Relaxed surfaces of AsS (C2/c)

Miller indices refer to the conventional cell with roughly a = 10.0 Å, b = 9.3 Å, c = 8.9 Å, beta = 102.6°. A slab's termination, or an adsorbate's site, needn't be the most stable one. Unless it was free, the lattice is the bulk crystal's, which may come from another functional.

A (110) slab (16 As and 16 S atoms), relaxed in r2SCAN+rVV10 with the first 10 atoms held:
32
Lattice="6.8075 0 0 -1.4321 8.7768 0 0 0 26.5948" pbc="T T F"
As 1.942 2.928 11.675
As 4.468 2.331 11.941
As 3.946 5.769 11.905
S 1.976 4.956 12.605
S 5.17 4.207 12.943
S 5.123 8.705 13.652
S 1.509 7.956 13.99
As 0.449 1.804 14.654
As -0.461 7.143 14.69
As 2.975 1.207 14.92
S -1.208 7.673 6.857
S 1.954 6.792 7.184
As 1.004 0.742 7.84
As -0.04 6.072 7.891
As 3.509 0.047 8.096
As 3.947 4.773 9.512
S 1.977 3.708 9.568
S 0.284 0.183 9.889
S 5.168 2.945 9.898
S 2.008 8.093 10.218
As 0.003 7.093 10.296
As 3.482 5.818 16.299
S 1.477 4.818 16.377
S 6.556 1.19 16.697
S 4.633 3.952 16.706
S 2.94 0.427 17.026
As -0.462 8.139 17.082
As 1.408 4.087 18.499
As 3.525 6.839 18.704
As 3.913 3.393 18.755
S 1.531 6.119 19.41
S 4.693 5.238 19.738

A (100) slab (24 As and 24 S atoms), relaxed in r2SCAN+rVV10 with the first 16 atoms held:
48
Lattice="8.8929 0 0 0 9.287 0 0 0 27.5054" pbc="T T F"
S 8.705 1.814 11.796
S 4.259 7.473 11.796
As 1.808 0.893 12.178
As 6.255 8.394 12.178
As 2.804 2.742 13.727
As 7.251 6.545 13.727
S 5.512 0.524 13.753
As 8.22 2.742 13.779
S 1.066 4.153 13.753
S 5.512 5.134 13.753
As 3.774 6.545 13.779
S 1.066 8.763 13.753
As 0.323 0.893 15.327
As 4.769 8.394 15.327
S 2.319 1.814 15.71
S 6.766 7.473 15.71
S 3.099 2.788 6.93
S 7.546 6.499 6.93
As 5.106 3.701 7.263
As 0.659 5.586 7.263
As 6.124 1.885 8.825
S 8.858 4.142 8.831
S 4.411 5.145 8.831
As 1.678 7.402 8.825
S 4.388 0.482 8.887
As 2.652 1.898 8.936
As 7.098 7.389 8.936
S 8.834 8.805 8.887
As 3.675 3.763 10.441
As 8.122 5.524 10.441
S 5.674 2.837 10.8
S 1.228 6.45 10.8
S 5.35 2.837 16.705
S 0.904 6.45 16.705
As 7.349 3.763 17.064
As 2.902 5.524 17.064
S 6.636 0.482 18.618
As 8.372 1.898 18.569
As 3.926 7.389 18.569
S 2.19 8.805 18.618
As 4.9 1.885 18.68
S 2.166 4.142 18.675
S 6.613 5.145 18.675
As 0.454 7.402 18.68
As 5.918 3.701 20.243
As 1.472 5.586 20.243
S 7.925 2.788 20.575
S 3.478 6.499 20.575

A (10-2) slab (40 As and 40 S atoms), relaxed in r2SCAN+rVV10 with the first 36 atoms held:
80
Lattice="9.287 0 0 0 19.9389 0 0 0 25.9179" pbc="T T F"
S 4.119 0.503 10.793
S 8.797 0.503 10.793
S 0.491 10.472 10.793
S 5.168 10.472 10.793
As 5.537 2.205 11.161
As 3.75 12.174 11.161
As 6.545 5.572 11.271
S 7.473 7.613 11.295
As 2.742 15.541 11.271
S 1.814 17.582 11.295
As 7.385 0.921 12.481
S 2.83 8.849 12.457
As 1.902 10.891 12.481
S 6.457 18.819 12.457
As 8.394 4.288 12.591
As 0.893 14.258 12.591
S 0.524 5.99 12.959
S 5.134 5.99 12.959
S 4.153 15.959 12.959
S 8.763 15.959 12.959
As 8.394 7.692 13.326
As 0.893 17.661 13.326
As 1.902 1.089 13.437
As 7.385 11.059 13.437
S 2.83 3.131 13.461
S 6.457 13.1 13.461
S 7.473 4.367 14.622
As 6.545 6.408 14.647
S 1.814 14.337 14.622
As 2.742 16.378 14.647
As 5.537 9.775 14.757
As 3.75 19.745 14.757
S 0.491 1.508 15.125
S 5.168 1.508 15.125
S 4.119 11.477 15.125
S 8.797 11.477 15.125
As 2.607 4.588 6.934
As 6.68 14.557 6.934
S 1.79 6.661 7.059
S 7.497 16.63 7.059
As 0.778 3.351 8.313
As 8.509 13.32 8.313
S 4.131 4.879 8.535
S 5.156 14.849 8.535
S 8.766 5.101 8.808
S 0.521 15.071 8.808
As 7.386 0.1 9.11
S 6.449 2.126 9.123
As 0.997 6.71 9.144
As 1.901 10.07 9.11
S 2.838 12.095 9.123
As 8.29 16.68 9.144
S 1.815 3.315 10.284
As 2.844 5.3 10.313
S 7.472 13.285 10.284
As 6.443 15.269 10.313
As 3.755 8.786 10.432
As 5.532 18.755 10.432
As 3.755 3.194 15.486
As 5.532 13.164 15.486
As 2.844 6.68 15.605
S 1.815 8.665 15.634
As 6.443 16.649 15.605
S 7.472 18.634 15.634
As 1.901 1.91 16.808
As 0.997 5.27 16.774
S 6.449 9.854 16.795
As 7.386 11.88 16.808
As 8.29 15.239 16.774
S 2.838 19.824 16.795
S 8.766 6.879 17.11
S 0.521 16.848 17.11
S 4.131 7.101 17.383
S 5.156 17.07 17.383
As 0.778 8.629 17.605
As 8.509 18.598 17.605
S 1.79 5.319 18.859
S 7.497 15.289 18.859
As 2.607 7.392 18.984
As 6.68 17.362 18.984

A (10-1) slab (24 As and 24 S atoms), relaxed in r2SCAN+rVV10 with the first 16 atoms held:
48
Lattice="9.287 0 0 0 11.7985 0 0 0 25.486" pbc="T T F"
S 6.457 0.364 11.226
S 7.473 6.263 11.226
As 1.902 2.779 11.327
As 2.742 8.678 11.327
As 3.75 5.506 12.46
As 0.893 11.405 12.46
S 0.491 3.788 12.743
S 5.168 3.788 12.743
S 4.153 9.687 12.743
S 8.763 9.687 12.743
As 3.75 2.07 13.026
As 0.893 7.969 13.026
As 1.902 4.796 14.159
As 2.742 10.696 14.159
S 7.473 1.313 14.26
S 6.457 7.212 14.26
S 6.475 2.337 7.01
S 7.455 8.236 7.01
As 7.308 0.36 7.636
As 6.623 6.26 7.636
As 5.651 3.116 8.928
As 8.279 9.016 8.928
S 8.803 1.215 9.058
S 5.127 7.114 9.058
S 4.14 1.479 9.17
S 0.504 7.378 9.17
As 8.475 5.581 9.352
As 5.455 11.481 9.352
As 7.486 2.233 10.545
As 6.445 8.132 10.545
S 2.818 4.692 10.599
S 1.825 10.591 10.599
S 2.818 2.883 14.888
As 7.486 5.343 14.941
S 1.825 8.783 14.888
As 6.445 11.242 14.941
As 8.475 1.994 16.134
As 5.455 7.893 16.134
S 0.504 0.197 16.316
S 4.14 6.096 16.316
S 5.127 0.462 16.428
S 8.803 6.361 16.428
As 5.651 4.459 16.558
As 8.279 10.358 16.558
As 6.623 1.316 17.85
As 7.308 7.215 17.85
S 6.475 5.239 18.476
S 7.455 11.138 18.476

A (021) slab (24 As and 24 S atoms), relaxed in r2SCAN+rVV10 with the first 18 atoms held:
48
Lattice="9.9558 0 0 3.0194 9.8392 0 0 0 27.3436" pbc="T T F"
As 8.844 3.338 11.475
As 4.131 2.118 11.775
S 7.508 9.791 12.216
S 12.486 9.807 12.186
S 10.672 3.702 12.723
As 11.113 8.194 12.93
As 8.129 6.339 13.081
As 7.114 3.021 13.402
S 6.302 5.098 13.47
As 0.883 0.244 13.941
S 4.715 8.006 13.874
As 2.887 6.766 14.263
As 9.859 4.91 14.414
S 10.301 9.402 14.621
S 3.509 3.313 15.128
S 8.487 3.297 15.157
As 3.867 1.147 15.569
As 12.128 9.766 15.869
S 3.407 7.758 6.907
As 3.758 5.591 7.294
S 4.554 2.228 8.123
S 5.65 5.901 8.449
As 3.234 0.561 8.813
As 3.161 8.561 8.974
As 2.118 5.251 9.293
S 11.299 7.335 9.436
S 6.746 0.471 9.843
As 5.868 2.521 9.913
As 4.936 7.084 10.199
As 7.982 9.003 10.175
S 2.33 1.71 10.496
S 3.577 5.481 10.984
S 8.483 5.5 11.034
S 2.533 7.604 16.309
S 7.44 7.623 16.36
S 5.667 1.555 16.848
As 6.081 6.02 17.145
As 3.035 4.101 17.169
As 2.129 0.743 17.431
S 1.251 2.794 17.5
S 9.673 5.769 17.908
As 8.899 7.853 18.05
As 7.855 4.544 18.37
As 4.763 2.704 18.531
S 5.367 7.203 18.894
S 3.443 1.037 19.221
As 7.259 7.514 20.049
S 7.609 5.346 20.437

A (102) slab (48 As and 48 S atoms), relaxed in r2SCAN+rVV10 with the first 48 atoms held:
96
Lattice="9.287 0 0 0 23.5275 0 0 0 27.8959" pbc="T T F"
As 1.902 7.04 11.727
As 7.385 18.804 11.727
As 3.75 8.88 11.779
As 5.537 20.644 11.779
S 7.473 10.304 12.043
S 1.814 22.068 12.043
S 4.153 0.863 12.113
S 8.763 0.863 12.113
S 0.524 12.627 12.113
S 5.134 12.627 12.113
S 1.814 3.186 12.182
S 7.473 14.95 12.182
As 5.537 4.609 12.446
As 3.75 16.373 12.446
As 7.385 6.45 12.498
As 1.902 18.214 12.498
As 0.893 1.744 13.615
As 6.545 11.667 13.563
As 8.394 13.508 13.615
As 2.742 23.431 13.563
S 6.457 3.167 13.878
S 4.119 5.49 13.948
S 8.797 5.49 13.948
S 2.83 14.931 13.878
S 0.491 17.254 13.948
S 5.168 17.254 13.948
S 6.457 7.813 14.018
S 2.83 19.577 14.018
As 0.893 9.237 14.281
As 2.742 11.077 14.333
As 8.394 21 14.281
As 6.545 22.841 14.333
As 7.385 4.531 15.398
As 5.537 6.371 15.45
As 1.902 16.294 15.398
As 3.75 18.135 15.45
S 1.814 7.794 15.714
S 7.473 19.558 15.714
S 4.153 10.117 15.783
S 8.763 10.117 15.783
S 0.524 21.881 15.783
S 5.134 21.881 15.783
S 7.473 0.677 15.853
S 1.814 12.44 15.853
As 3.75 2.1 16.117
As 5.537 13.864 16.117
As 1.902 3.941 16.169
As 7.385 15.704 16.169
As 0.845 14.298 6.886
As 2.688 16.141 6.883
S 1.823 12.85 8.261
S 4.143 15.174 8.265
S 8.761 15.172 8.411
S 1.791 17.501 8.398
As 3.756 7.136 8.79
As 1.915 8.978 8.836
As 5.477 18.825 8.823
As 7.32 20.663 8.803
As 2.777 14.218 9.762
As 0.927 16.055 9.87
S 2.815 5.684 10.186
S 6.442 17.41 10.246
S 8.766 19.736 10.226
S 0.502 8.002 10.254
S 5.169 8.004 10.282
S 2.853 10.331 10.338
S 4.097 19.73 10.327
S 6.419 22.06 10.287
As 8.396 11.742 10.612
As 0.888 23.512 10.626
As 2.739 1.822 10.677
As 6.549 13.581 10.667
As 2.738 9.164 17.229
As 6.548 20.923 17.219
As 0.891 11.002 17.284
As 8.399 22.759 17.27
S 2.868 0.684 17.609
S 5.19 3.015 17.569
S 6.434 12.413 17.558
S 4.118 14.74 17.614
S 8.785 14.742 17.642
S 0.521 3.009 17.67
S 2.845 5.334 17.65
S 6.472 17.06 17.71
As 8.36 6.689 18.026
As 6.51 8.527 18.134
As 1.967 2.081 19.093
As 3.81 3.919 19.073
As 7.372 13.767 19.059
As 5.531 15.608 19.106
S 7.496 5.243 19.498
S 0.526 7.572 19.485
S 5.144 7.571 19.631
S 7.464 9.895 19.635
As 6.599 6.604 21.013
As 8.442 8.447 21.01

A (11-1) slab (16 As and 16 S atoms), relaxed in r2SCAN+rVV10 with the first 16 atoms held:
32
Lattice="6.8075 0 0 -0.9595 10.2473 0 0 0 23.6242" pbc="T T F"
As 2.488 4.919 9.6
As -0.038 5.544 9.79
As 0.481 2.109 10.044
S 4.683 8.481 10.071
As 4.418 0.094 10.31
S 1.489 9.268 10.306
S 2.451 2.962 10.699
S 6.066 3.749 10.935
S 4.212 5.9 12.689
S 1.02 6.686 12.925
S 1.981 0.38 13.318
As 5.86 9.555 13.314
S 5.595 1.168 13.553
As 2.99 7.54 13.58
As 3.509 4.105 13.834
As 0.983 4.729 14.024
S 4.705 9.549 6.945
S 2.478 0.134 7.199
As 0.484 2.933 7.566
S 2.452 4 7.566
S 6.068 4.789 7.807
As 4.455 0.938 7.864
As 3.984 7.758 8.071
As 1.459 8.408 8.25
As 2.012 1.241 15.374
As 6.294 1.891 15.553
S 4.21 4.86 15.817
As 5.823 8.711 15.76
S 1.019 5.649 16.059
As 2.987 6.716 16.058
S 0.993 9.515 16.426
S 5.573 0.1 16.679

A (20-1) slab (24 As and 24 S atoms), relaxed in r2SCAN+rVV10 with the first 28 atoms held:
48
Lattice="9.287 0 0 -4.6435 9.185 0 0 0 30.2808" pbc="T T F"
S 1.814 0.221 11.641
S 6.457 1.917 11.588
S 0.491 5.661 11.614
S 5.168 5.661 11.614
As 1.902 7.151 12.511
As 3.75 4.198 12.559
As 0.893 1.714 13.021
As -1.902 7.946 13.068
S 2.83 5.691 13.938
S 4.153 0.251 13.965
S 8.763 0.251 13.965
S -1.814 3.996 13.992
As 2.742 1.74 14.862
As -3.75 7.973 14.909
As 6.545 2.536 15.419
As -0.893 5.488 15.372
S 1.814 0.28 16.289
S 0.524 4.025 16.316
S 5.134 4.025 16.316
S 1.814 7.77 16.342
As -2.742 5.515 17.213
As -0.893 2.562 17.26
As 5.537 0.077 17.722
As 2.742 6.31 17.769
S -1.814 4.055 18.64
S 2.83 2.359 18.693
S -0.524 7.799 18.666
S 4.153 7.799 18.666
S 6.437 1.922 6.93
As 7.248 0.383 8.328
As 5.664 3.466 8.337
S -0.51 1.727 9.248
S 4.134 2.118 9.266
S 2.803 5.64 9.289
As 5.412 0.532 10.182
As 7.498 3.303 10.172
As 1.903 4.17 10.724
As 3.742 7.118 10.668
As 7.384 0.105 19.557
As 0.902 6.343 19.613
As 1.789 0.973 20.109
As 3.875 3.744 20.098
S 5.153 2.158 21.015
S 0.51 2.549 21.033
S 1.84 7.821 20.992
As 3.623 0.81 21.943
As 2.039 3.893 21.953
S 2.85 2.354 23.351

A (201) slab (24 As and 24 S atoms), relaxed in r2SCAN+rVV10 with the first 20 atoms held:
48
Lattice="9.287 0 0 4.6435 11.1068 0 0 0 27.0816" pbc="T T F"
As 1.902 2.666 11.408
S 11.101 9.343 11.357
As 7.385 1.771 11.785
S 2.83 6.201 11.837
As 3.75 4.238 12.366
S 4.119 0.219 12.569
S 8.797 0.219 12.569
As 8.394 7.306 12.772
S 7.473 5.344 13.301
As 12.029 9.774 13.352
As 6.545 8.879 13.729
S 6.457 2.202 13.781
As 5.537 0.239 14.31
S 5.134 7.327 14.513
S 9.811 7.327 14.513
As 10.18 3.307 14.716
S 1.814 1.345 15.245
As 6.545 5.775 15.296
As 2.742 4.88 15.673
S 7.473 9.31 15.725
As 5.537 8.11 6.935
S 6.604 6.228 7.461
As 7.265 9.832 7.855
S 8.788 8.396 8.615
S 4.135 8.072 8.67
As 3.719 4.237 8.881
S 2.82 2.266 9.398
As 7.497 6.762 9.442
S 6.315 10.229 9.833
As 11.16 5.778 9.862
As 5.553 8.21 10.402
S 9.767 4.213 10.637
S 5.154 4.256 10.604
As 5.537 0.197 10.825
As 8.394 7.348 16.257
S 4.164 3.333 16.444
S 8.777 3.29 16.478
As 13.021 10.442 16.68
As 2.771 1.768 17.22
S 12.259 8.423 17.249
As 6.434 0.783 17.64
S 11.11 5.28 17.683
As 10.211 3.309 18.201
S 5.152 10.58 18.412
S 9.786 10.257 18.467
As 11.309 8.82 19.227
S 7.326 1.317 19.621
As 13.037 10.542 20.147

A (010) slab (24 As and 24 S atoms), relaxed in r2SCAN+rVV10 with the first 24 atoms held:
48
Lattice="8.8929 0 0 2.1925 9.7113 0 0 0 28.8585" pbc="T T F"
As 8.509 3.281 11.214
As 7.023 6.43 11.214
S 2.223 0 11.617
S 3.319 4.856 11.583
S 6.67 0 12.598
S 7.766 4.856 12.632
As 4.062 3.281 13.001
As 2.577 6.43 13.001
S 2.066 2.899 13.921
S 4.573 6.813 13.921
As 4.931 0.026 14.009
As 10.601 9.685 14.009
As 5.058 4.83 14.849
As 1.581 4.882 14.849
S 7.923 1.957 14.937
S 7.609 7.754 14.937
As 5.927 1.575 15.858
As 9.605 8.137 15.858
S 2.223 0 16.227
S 3.319 4.856 16.261
S 7.766 4.856 17.242
S 6.67 0 17.275
As 1.48 1.575 17.644
As 5.159 8.137 17.644
S 2.223 0 6.943
S 7.766 4.856 7.951
As 1.366 1.494 8.358
As 5.273 8.218 8.358
S 3.318 2.052 9.28
S 3.321 7.66 9.28
As 9.5 4.832 9.354
As 6.032 4.879 9.354
As 3.954 0.121 10.206
As 2.685 9.591 10.206
S 6.515 2.9 10.29
S 9.017 6.811 10.29
S 3.474 1.956 18.568
S 3.164 7.756 18.568
As 6.035 4.735 18.653
As 9.496 4.976 18.653
As 0.489 0.023 19.504
As 6.15 9.688 19.504
S 6.671 2.804 19.578
S 8.861 6.907 19.578
As 8.623 3.362 20.501
As 6.909 6.349 20.501
S 2.223 0 20.907
S 7.766 4.856 21.916

A (11-2) slab (24 As and 24 S atoms), relaxed in r2SCAN+rVV10 with the first 22 atoms held:
48
Lattice="6.8075 0 0 -0.4869 15.0072 0 0 0 27.1382" pbc="T T F"
As 4.454 10.797 11.236
S 1.965 13.53 11.385
As 2.96 7.63 11.562
As 1.928 11.301 11.651
S 2.923 5.401 11.828
As 0.434 8.134 11.977
S 6.539 6.037 12.347
As 3.935 14.068 12.317
As 0.484 1.024 12.843
S 2.454 2.013 13.258
S 5.155 10.739 13.362
S 6.068 2.65 13.776
S 1.962 11.377 13.881
As 3.931 12.366 14.295
S 4.685 7.352 14.791
As -0.006 14.329 14.821
As 3.982 5.255 15.161
S 1.492 7.988 15.31
As 2.488 2.088 15.487
As 1.455 5.76 15.576
S 1.964 14.867 15.753
As -0.038 2.593 15.902
S 6.115 3.515 7.035
As 5.348 1.429 7.237
As 2.85 1.968 7.734
S 2.962 4.199 7.67
As 4.952 4.582 8.617
As 0.954 6.59 8.922
S 6.076 1.15 9.328
S 2.923 7.577 9.331
S 6.536 8.208 9.859
S 2.913 1.835 9.956
As 4.915 2.717 10.423
As 0.954 4.875 10.886
S 5.146 12.885 10.85
S 6.078 0.505 16.288
As 3.461 8.514 16.252
As 6.308 10.673 16.715
S 1.503 11.555 17.183
S 4.687 5.182 17.279
S 1.493 5.812 17.807
S 5.148 12.24 17.811
As 3.462 6.799 18.216
As 6.272 8.807 18.521
As 1.566 11.422 19.405
S 1.453 9.19 19.468
As 5.875 11.961 19.901
S 5.108 9.875 20.103

A (111) slab (24 As and 24 S atoms), relaxed in r2SCAN+rVV10 with the first 18 atoms held:
48
Lattice="6.8075 0 0 -1.9047 11.8868 0 0 0 28.148" pbc="T T F"
As 1.44 4.565 11.296
As 5.382 2.12 11.896
S 3.411 1.27 12.555
As 0.449 9.834 12.864
S -0.253 7.72 13.097
S 6.604 0.842 13.256
As 5.378 4.311 13.313
As 2.975 9.492 13.421
S 2.941 7.293 13.799
S 3.408 4.035 14.349
As 3.374 1.836 14.727
As 0.971 7.017 14.835
S -0.255 10.487 14.892
S -0.206 3.608 15.051
As 5.901 1.494 15.284
S 2.938 10.059 15.593
As 0.967 9.208 16.252
As 4.909 6.763 16.852
As 3.956 9.373 6.969
S 2.006 8.5 7.608
As 0.968 5.199 7.9
S 0.251 3.096 8.112
S 5.205 8.112 8.311
As 3.913 11.556 8.387
As 3.482 4.838 8.481
S 3.424 2.643 8.859
S 1.948 11.248 9.397
As 1.949 9.048 9.782
As 1.441 2.379 9.868
S 0.242 5.849 9.917
S -1.654 10.86 10.106
As 4.475 8.737 10.338
S 3.42 5.405 10.651
S 2.93 5.923 17.497
As 1.874 2.591 17.81
S 1.196 0.469 18.042
S -0.7 5.48 18.231
As 4.908 8.949 18.28
As 4.4 2.28 18.366
S 4.401 0.081 18.751
S 2.925 8.686 19.289
As 2.867 6.49 19.667
S 1.145 3.216 19.837
As 0.532 11.659 19.761
S -0.709 8.233 20.036
As 5.381 6.13 20.248
S 4.343 2.828 20.54
As 2.393 1.955 21.179

A (112) slab (24 As and 24 S atoms), relaxed in r2SCAN+rVV10 with the first 20 atoms held:
48
Lattice="6.8075 0 0 -2.3773 17.2567 0 0 0 25.4199" pbc="T T F"
S -1.638 12.81 10.823
As 3.447 6.592 10.985
As 1.942 11.02 11.021
S 0.22 4.802 11.183
As 3.477 16.349 11.641
As 4.468 10.852 11.652
S 3.414 4.594 11.979
S 0.218 7.967 12.108
As 5.85 1.598 12.369
S 1.507 15.724 12.517
S 3.41 7.758 12.903
As 1.444 4.628 13.05
S -2.108 15.516 13.312
S 3.881 1.632 13.441
As 1.44 7.133 13.778
As 0.449 12.631 13.767
S 0.267 1.424 14.236
As 2.975 12.462 14.399
As 1.47 16.891 14.435
S -0.253 10.673 14.597
As 1.582 1.055 6.868
As 4.064 0.792 7.618
S -1.586 16.351 7.58
As 3.951 10.505 8.242
S 1.544 16.023 8.534
S 0.821 2.247 8.59
As 3.938 13.003 8.973
S 1.992 9.868 9.099
S 3.951 1.913 9.545
As -0.472 16.096 9.505
S 5.189 9.667 9.891
S 1.97 13.017 10.022
As 1.926 1.326 10.302
As 0.923 6.755 10.357
As 5.368 4.9 15.117
As 3.994 16.728 15.063
S 2.947 10.465 15.398
S -0.272 13.816 15.529
S 3.344 4.313 15.875
As 5.389 7.386 15.915
S 2.925 13.615 16.321
As 0.979 10.48 16.446
S -0.334 3.979 16.83
S 3.373 7.459 16.886
As 0.966 12.978 17.178
As 3.23 5.434 17.802
S -0.304 7.131 17.84
As 5.712 5.171 18.552

A (101) slab (32 As and 32 S atoms), relaxed in r2SCAN+rVV10 with the first 24 atoms held:
64
Lattice="9.287 0 0 0 14.7376 0 0 0 26.018" pbc="T T F"
S 2.83 4.144 10.898
S 1.814 11.513 10.898
S 0.491 6.376 11.544
S 5.168 6.376 11.544
S 4.153 13.745 11.544
S 8.763 13.745 11.544
S 1.814 1.24 12.19
S 2.83 8.609 12.19
As 1.902 5.086 12.709
As 2.742 12.454 12.709
As 5.537 2.553 12.8
As 8.394 9.921 12.8
As 3.75 6.855 13.218
As 0.893 14.224 13.218
As 7.385 4.322 13.309
As 6.545 11.691 13.309
S 6.457 0.799 13.828
S 7.473 8.168 13.828
S 4.119 3.032 14.474
S 8.797 3.032 14.474
S 0.524 10.4 14.474
S 5.134 10.4 14.474
S 6.457 5.264 15.12
S 7.473 12.633 15.12
As 8.435 1.946 6.923
As 5.495 9.315 6.923
As 6.626 3.759 7.402
As 7.305 11.128 7.402
S 7.419 0.197 7.852
S 6.512 7.566 7.852
S 5.138 2.48 8.46
S 8.793 9.849 8.46
S 0.519 2.346 8.637
S 4.125 9.715 8.637
S 7.53 4.631 9.242
S 6.4 11.999 9.242
As 6.466 1.129 9.654
As 7.465 8.498 9.654
As 3.752 5.895 9.87
As 0.892 13.264 9.87
As 8.347 2.824 10.271
As 5.583 10.193 10.271
As 2.739 0.292 10.381
As 1.905 7.66 10.381
As 7.382 1.747 15.637
As 6.548 9.116 15.637
As 0.94 6.584 15.747
As 3.704 13.953 15.747
As 5.535 3.513 16.148
As 8.395 10.881 16.148
As 1.822 0.91 16.364
As 2.821 8.279 16.364
S 1.757 4.777 16.776
S 2.887 12.146 16.776
S 8.768 7.062 17.381
S 5.162 14.431 17.381
S 4.149 6.927 17.558
S 0.494 14.296 17.558
S 2.775 1.842 18.166
S 1.868 9.21 18.166
As 2.661 5.649 18.616
As 1.982 13.018 18.616
As 3.792 0.093 19.095
As 0.852 7.462 19.095

A (001) slab (16 As and 16 S atoms), relaxed in r2SCAN+rVV10 with the first 16 atoms held:
32
Lattice="6.8075 0 0 -0.4726 6.791 0 0 0 30.295" pbc="T T F"
As -0.241 3.974 11.277
As 6.57 1.442 11.907
S 4.597 4.542 12.187
S 4.6 1.342 12.979
S 0.983 4.762 12.979
S 0.985 1.561 13.771
As 4.563 3.315 14.05
As 0.282 3.487 14.68
As 3.069 6.088 15.615
As 5.595 6.259 16.245
S 2.839 1.222 16.524
S 6.031 1.441 17.316
S 2.368 4.812 17.316
S 5.562 5.032 18.108
As 4.061 1.341 18.388
As 3.592 5.6 19.018
As 2.239 0.607 6.866
As 4.728 0.808 7.609
S 1.481 2.536 7.69
S 0.996 6.129 8.532
S 4.621 2.783 8.649
S 4.142 6.377 9.465
As 2.605 2.682 9.618
As 2.607 0.157 10.28
As 1.217 2.626 20.015
As 1.219 0.102 20.677
S 6.016 3.197 20.83
S 6.01 0 21.646
S 2.355 3.445 21.763
S 2.343 0.248 22.605
As 5.903 1.975 22.686
As 1.584 2.176 23.429
